Relaxed structures from a DFT study of CHCHCHC adsorbed on Si-terminated NbSi2(10-12)

They can include metastable forms and reference structures, such as a clean host or a free molecule. Learned potentials proposed many of the starting structures, and made any amorphous part.

A slab (C4H3Nb27Si60), relaxed in rev-vdW-DF2 with the first 45 atoms held:
94
Lattice="14.3393 0 0 -4.658 10.7008 0 0 0 22.5" pbc="T T F"
Si 10.837 1.617 6
Si 6.56 2.243 6.037
Si -0.275 5.184 6
Si 9.787 5.81 6.037
Si 2.952 8.751 6
Si -1.325 9.377 6.037
Si 13.782 0.504 6.487
Si 2.67 4.071 6.487
Si 5.897 7.638 6.487
Nb 8.364 0.541 6.881
Si 4.105 1.081 6.863
Nb 11.592 4.108 6.881
Si 7.332 4.648 6.863
Nb 0.479 7.674 6.881
Si 10.559 8.215 6.863
Nb 0.284 2.986 7.313
Nb 3.511 6.553 7.313
Nb 6.738 10.12 7.313
Nb 1.702 0.082 7.744
Nb 4.929 3.648 7.744
Nb 8.156 7.215 7.744
Si 9.119 3.031 7.763
Si -1.993 6.598 7.763
Si 1.234 10.165 7.763
Si 12.238 1.901 8.138
Si 1.126 5.468 8.138
Si 4.353 9.035 8.138
Si 6.803 2.023 8.588
Si 2.526 2.649 8.626
Si 10.03 5.59 8.588
Si 5.753 6.216 8.626
Si -1.082 9.157 8.588
Si 8.981 9.783 8.626
Si 9.748 0.911 9.076
Si -1.364 4.478 9.076
Si 1.863 8.045 9.076
Nb 4.331 0.947 9.47
Si 0.071 1.487 9.451
Nb 7.558 4.514 9.47
Si 3.298 5.054 9.451
Nb 10.785 8.081 9.47
Si 6.525 8.621 9.451
Nb 10.589 3.393 9.901
Nb -0.523 6.96 9.901
Nb 2.704 10.526 9.901
Nb 11.997 0.503 10.305
Nb 0.885 4.059 10.306
Si 8.311 6.995 10.315
Nb 4.131 7.622 10.312
Si -2.803 10.561 10.32
Si 5.12 3.431 10.366
Si 11.45 5.859 10.698
Si 0.336 9.43 10.704
Si 8.231 2.299 10.759
Si 2.706 2.41 11.201
Si 12.821 3.055 11.175
Si 1.725 6.626 11.178
Si 9.181 9.582 11.248
Si 4.948 10.207 11.165
Si 5.978 5.964 11.315
Si 5.695 1.298 11.71
Si 8.938 4.875 11.671
Si -2.162 8.475 11.696
Nb 0.306 1.387 12.039
Nb 3.531 4.936 12.046
Nb 6.753 8.541 12.008
Si 10.421 1.931 12.2
Si -0.65 5.457 12.212
Si 2.566 9.004 12.195
Nb 3.35 0.199 12.415
Nb 9.841 7.349 12.365
Nb 6.605 3.679 12.639
Nb 7.948 0.8 12.849
Si 12.242 0.272 12.916
Si 1.14 3.792 12.942
Nb 11.178 4.468 12.877
Si 4.375 7.33 12.947
Nb 0.081 8 12.854
Si 4.107 2.63 13.181
Si -3.68 9.761 13.209
Si 7.537 6.496 13.266
Si 12.917 2.723 13.579
Si 1.668 6.142 13.58
Si -2.194 6.868 13.583
Si 4.922 9.682 13.555
Si 1.023 10.356 13.59
Si 8.931 3.961 14.136
C 7.41 5.085 14.392
C 7.77 2.531 14.477
H 8.071 1.501 14.826
C 6.306 4.384 14.933
C 6.501 2.978 14.983
H 5.368 4.851 15.239
H 5.777 2.29 15.428

A slab (C4H3Nb27Si60), relaxed in rev-vdW-DF2 with the first 45 atoms held:
94
Lattice="14.3393 0 0 -4.658 10.7008 0 0 0 22.5" pbc="T T F"
Si 10.837 1.617 6
Si 6.56 2.243 6.037
Si -0.275 5.184 6
Si 9.787 5.81 6.037
Si 2.952 8.751 6
Si -1.325 9.377 6.037
Si 13.782 0.504 6.487
Si 2.67 4.071 6.487
Si 5.897 7.638 6.487
Nb 8.364 0.541 6.881
Si 4.105 1.081 6.863
Nb 11.592 4.108 6.881
Si 7.332 4.648 6.863
Nb 0.479 7.674 6.881
Si 10.559 8.215 6.863
Nb 0.284 2.986 7.313
Nb 3.511 6.553 7.313
Nb 6.738 10.12 7.313
Nb 1.702 0.082 7.744
Nb 4.929 3.648 7.744
Nb 8.156 7.215 7.744
Si 9.119 3.031 7.763
Si -1.993 6.598 7.763
Si 1.234 10.165 7.763
Si 12.238 1.901 8.138
Si 1.126 5.468 8.138
Si 4.353 9.035 8.138
Si 6.803 2.023 8.588
Si 2.526 2.649 8.626
Si 10.03 5.59 8.588
Si 5.753 6.216 8.626
Si -1.082 9.157 8.588
Si 8.981 9.783 8.626
Si 9.748 0.911 9.076
Si -1.364 4.478 9.076
Si 1.863 8.045 9.076
Nb 4.331 0.947 9.47
Si 0.071 1.487 9.451
Nb 7.558 4.514 9.47
Si 3.298 5.054 9.451
Nb 10.785 8.081 9.47
Si 6.525 8.621 9.451
Nb 10.589 3.393 9.901
Nb -0.523 6.96 9.901
Nb 2.704 10.526 9.901
Nb 12.012 0.507 10.303
Nb 0.89 4.067 10.309
Si 8.323 6.999 10.311
Nb 4.124 7.622 10.325
Si -2.798 10.56 10.316
Si 5.098 3.445 10.352
Si 8.227 2.295 10.71
Si 11.441 5.861 10.703
Si 0.333 9.427 10.702
Si 2.699 2.424 11.236
Si 12.834 3.055 11.152
Si 5.979 5.982 11.247
Si 1.71 6.621 11.205
Si 9.193 9.568 11.234
Si 4.946 10.203 11.156
Si 5.726 1.304 11.684
Si -2.184 8.46 11.705
Si 8.893 4.89 11.752
Nb 0.296 1.378 12.044
Nb 3.512 4.933 12.028
Nb 6.769 8.554 12.01
Si 10.482 1.91 12.18
Si -0.715 5.469 12.163
Si 2.547 9.038 12.206
Nb 3.35 0.179 12.404
Nb 9.82 7.332 12.399
Nb 6.556 3.754 12.527
Si 12.296 0.365 12.933
Nb 7.967 0.888 12.867
Nb 11.168 4.465 12.863
Nb 0.072 8.021 12.857
Si 1.11 3.972 12.968
Si 4.509 7.655 12.961
Si 4.181 2.54 13.162
Si 7.437 6.401 13.229
Si -3.714 9.76 13.214
Si 13.063 2.9 13.575
Si 8.979 3.203 13.602
Si -2.195 6.87 13.611
Si 5.311 10.155 13.586
Si 1.042 10.425 13.62
Si 1.798 6.311 13.723
C 3.704 6.28 13.92
C 4.239 5.104 14.492
C 6.856 5.213 14.514
C 5.604 4.656 14.787
H 3.515 4.481 15.036
H 7.66 4.842 15.164
H 5.608 3.855 15.538

A slab (C4H3Nb27Si60), relaxed in rev-vdW-DF2 with the first 45 atoms held:
94
Lattice="14.3393 0 0 -4.658 10.7008 0 0 0 22.5" pbc="T T F"
Si 10.837 1.617 6
Si 6.56 2.243 6.037
Si -0.275 5.184 6
Si 9.787 5.81 6.037
Si 2.952 8.751 6
Si -1.325 9.377 6.037
Si 13.782 0.504 6.487
Si 2.67 4.071 6.487
Si 5.897 7.638 6.487
Nb 8.364 0.541 6.881
Si 4.105 1.081 6.863
Nb 11.592 4.108 6.881
Si 7.332 4.648 6.863
Nb 0.479 7.674 6.881
Si 10.559 8.215 6.863
Nb 0.284 2.986 7.313
Nb 3.511 6.553 7.313
Nb 6.738 10.12 7.313
Nb 1.702 0.082 7.744
Nb 4.929 3.648 7.744
Nb 8.156 7.215 7.744
Si 9.119 3.031 7.763
Si -1.993 6.598 7.763
Si 1.234 10.165 7.763
Si 12.238 1.901 8.138
Si 1.126 5.468 8.138
Si 4.353 9.035 8.138
Si 6.803 2.023 8.588
Si 2.526 2.649 8.626
Si 10.03 5.59 8.588
Si 5.753 6.216 8.626
Si -1.082 9.157 8.588
Si 8.981 9.783 8.626
Si 9.748 0.911 9.076
Si -1.364 4.478 9.076
Si 1.863 8.045 9.076
Nb 4.331 0.947 9.47
Si 0.071 1.487 9.451
Nb 7.558 4.514 9.47
Si 3.298 5.054 9.451
Nb 10.785 8.081 9.47
Si 6.525 8.621 9.451
Nb 10.589 3.393 9.901
Nb -0.523 6.96 9.901
Nb 2.704 10.526 9.901
Nb 12.006 0.5 10.306
Si 5.101 3.422 10.341
Nb 0.881 4.054 10.337
Si 8.31 6.991 10.316
Nb 4.119 7.625 10.331
Si -2.802 10.556 10.313
Si 8.223 2.291 10.703
Si 11.448 5.866 10.709
Si 0.337 9.43 10.702
Si 2.788 2.429 11.121
Si 4.949 10.173 11.148
Si 12.835 3.036 11.155
Si 5.993 6.012 11.221
Si 1.725 6.605 11.214
Si 9.178 9.57 11.24
Si 5.685 1.309 11.689
Si 8.924 4.89 11.709
Si -2.19 8.451 11.707
Nb 6.778 8.519 12.046
Nb 0.318 1.377 12.063
Nb 3.576 4.915 12.084
Si -0.738 5.493 12.128
Si 10.453 1.928 12.219
Si 2.513 9.068 12.175
Nb 3.329 0.191 12.397
Nb 6.591 3.789 12.434
Nb 9.803 7.333 12.399
Nb 0.062 8.02 12.844
Si 12.294 0.38 12.935
Nb 7.949 0.913 12.864
Nb 11.183 4.465 12.868
Si 1.177 3.899 13.042
Si 4.462 7.621 12.961
Si 7.456 6.215 13.222
Si -3.706 9.739 13.2
Si 3.222 2.555 13.474
Si 13.068 2.903 13.575
Si 8.921 3.314 13.629
Si -2.197 6.866 13.622
Si 5.299 10.173 13.569
Si 1.03 10.421 13.618
Si 1.729 6.253 13.701
C 4.731 3.73 13.866
C 3.623 6.29 13.929
H 5.461 2.853 13.96
C 4.745 4.505 15.121
C 4.185 5.735 15.165
H 5.234 4.074 16.002
H 4.182 6.325 16.087

A slab (C4H3Nb27Si60), relaxed in rev-vdW-DF2 with the first 45 atoms held:
94
Lattice="14.3393 0 0 -4.658 10.7008 0 0 0 22.5" pbc="T T F"
Si 10.837 1.617 6
Si 6.56 2.243 6.037
Si -0.275 5.184 6
Si 9.787 5.81 6.037
Si 2.952 8.751 6
Si -1.325 9.377 6.037
Si 13.782 0.504 6.487
Si 2.67 4.071 6.487
Si 5.897 7.638 6.487
Nb 8.364 0.541 6.881
Si 4.105 1.081 6.863
Nb 11.592 4.108 6.881
Si 7.332 4.648 6.863
Nb 0.479 7.674 6.881
Si 10.559 8.215 6.863
Nb 0.284 2.986 7.313
Nb 3.511 6.553 7.313
Nb 6.738 10.12 7.313
Nb 1.702 0.082 7.744
Nb 4.929 3.648 7.744
Nb 8.156 7.215 7.744
Si 9.119 3.031 7.763
Si -1.993 6.598 7.763
Si 1.234 10.165 7.763
Si 12.238 1.901 8.138
Si 1.126 5.468 8.138
Si 4.353 9.035 8.138
Si 6.803 2.023 8.588
Si 2.526 2.649 8.626
Si 10.03 5.59 8.588
Si 5.753 6.216 8.626
Si -1.082 9.157 8.588
Si 8.981 9.783 8.626
Si 9.748 0.911 9.076
Si -1.364 4.478 9.076
Si 1.863 8.045 9.076
Nb 4.331 0.947 9.47
Si 0.071 1.487 9.451
Nb 7.558 4.514 9.47
Si 3.298 5.054 9.451
Nb 10.785 8.081 9.47
Si 6.525 8.621 9.451
Nb 10.589 3.393 9.901
Nb -0.523 6.96 9.901
Nb 2.704 10.526 9.901
Nb 12 0.497 10.306
Si 5.087 3.437 10.312
Nb 0.907 4.054 10.314
Si 8.312 6.992 10.317
Nb 4.111 7.634 10.311
Si -2.776 10.566 10.337
Si 8.226 2.295 10.697
Si 11.451 5.864 10.703
Si 0.34 9.438 10.756
Si 12.836 3.074 11.177
Si 5.953 6.016 11.249
Si 1.727 6.623 11.171
Si 9.155 9.546 11.189
Si 4.945 10.189 11.171
Si 2.735 2.401 11.332
Si 5.708 1.308 11.7
Si 8.949 4.905 11.696
Si -2.182 8.451 11.689
Nb 0.29 1.377 12.034
Nb 3.537 4.957 12.019
Nb 6.765 8.52 12.043
Si 10.473 1.895 12.214
Si -0.646 5.444 12.227
Si 2.567 9.06 12.191
Nb 6.618 3.788 12.362
Nb 9.816 7.333 12.397
Nb 3.335 0.145 12.526
Si 12.266 0.233 12.943
Nb 7.974 0.902 12.865
Nb 11.192 4.448 12.86
Si 4.375 7.386 12.925
Nb 0.062 8.021 12.906
Si 1.15 3.802 12.955
Si 4.325 2.768 13.219
Si 7.434 6.197 13.206
Si -3.821 9.777 13.167
Si 12.79 2.593 13.576
Si 8.926 3.297 13.579
Si 1.764 6.211 13.577
Si -2.205 6.811 13.584
Si 5.032 9.847 13.576
Si 5.716 0.422 14.091
C -0.194 9.714 14.201
C 4.453 1.743 14.831
C -1.34 10.245 14.887
C 3.221 0.931 15.044
H -2.162 9.597 15.22
H 2.326 1.379 15.489
H 4.754 2.36 15.694

A slab (C4H3Nb27Si60), relaxed in rev-vdW-DF2 with the first 45 atoms held:
94
Lattice="14.3393 0 0 -4.658 10.7008 0 0 0 22.5" pbc="T T F"
Si 10.837 1.617 6
Si 6.56 2.243 6.037
Si -0.275 5.184 6
Si 9.787 5.81 6.037
Si 2.952 8.751 6
Si -1.325 9.377 6.037
Si 13.782 0.504 6.487
Si 2.67 4.071 6.487
Si 5.897 7.638 6.487
Nb 8.364 0.541 6.881
Si 4.105 1.081 6.863
Nb 11.592 4.108 6.881
Si 7.332 4.648 6.863
Nb 0.479 7.674 6.881
Si 10.559 8.215 6.863
Nb 0.284 2.986 7.313
Nb 3.511 6.553 7.313
Nb 6.738 10.12 7.313
Nb 1.702 0.082 7.744
Nb 4.929 3.648 7.744
Nb 8.156 7.215 7.744
Si 9.119 3.031 7.763
Si -1.993 6.598 7.763
Si 1.234 10.165 7.763
Si 12.238 1.901 8.138
Si 1.126 5.468 8.138
Si 4.353 9.035 8.138
Si 6.803 2.023 8.588
Si 2.526 2.649 8.626
Si 10.03 5.59 8.588
Si 5.753 6.216 8.626
Si -1.082 9.157 8.588
Si 8.981 9.783 8.626
Si 9.748 0.911 9.076
Si -1.364 4.478 9.076
Si 1.863 8.045 9.076
Nb 4.331 0.947 9.47
Si 0.071 1.487 9.451
Nb 7.558 4.514 9.47
Si 3.298 5.054 9.451
Nb 10.785 8.081 9.47
Si 6.525 8.621 9.451
Nb 10.589 3.393 9.901
Nb -0.523 6.96 9.901
Nb 2.704 10.526 9.901
Nb 12.007 0.491 10.304
Nb 0.891 4.052 10.295
Si 8.326 6.998 10.312
Nb 4.129 7.621 10.305
Si -2.806 10.556 10.319
Si 5.087 3.424 10.351
Si 8.226 2.287 10.704
Si 11.448 5.863 10.709
Si 0.341 9.432 10.703
Si 2.745 2.438 11.241
Si 12.84 3.068 11.187
Si 5.979 5.997 11.238
Si 1.739 6.599 11.155
Si 9.188 9.566 11.238
Si 4.945 10.189 11.167
Si 5.707 1.338 11.697
Si 8.917 4.882 11.736
Si -2.174 8.454 11.701
Nb 0.318 1.381 12.044
Nb 6.758 8.53 12.032
Nb 3.569 4.913 12.102
Si 10.487 1.878 12.183
Si -0.643 5.46 12.218
Si 2.572 9.031 12.206
Nb 3.36 0.169 12.403
Nb 9.824 7.338 12.391
Nb 6.577 3.784 12.531
Si 12.288 0.218 12.941
Nb 7.972 0.881 12.853
Si 1.139 3.815 12.92
Nb 11.191 4.448 12.869
Si 4.352 7.424 12.931
Nb 0.09 8.016 12.854
Si 7.467 6.327 13.196
Si -3.71 9.751 13.21
Si 4.033 2.419 13.362
Si 12.797 2.59 13.583
Si 8.943 3.22 13.61
Si 1.77 6.226 13.575
Si -2.188 6.854 13.588
Si 4.97 9.79 13.581
Si 1.05 10.408 13.612
C 4.769 4.008 13.812
C 7.207 5.039 14.55
H 8.196 5.062 15.047
C 4.88 4.627 15.111
C 6.101 5.101 15.486
H 4.008 4.71 15.77
H 6.259 5.527 16.483
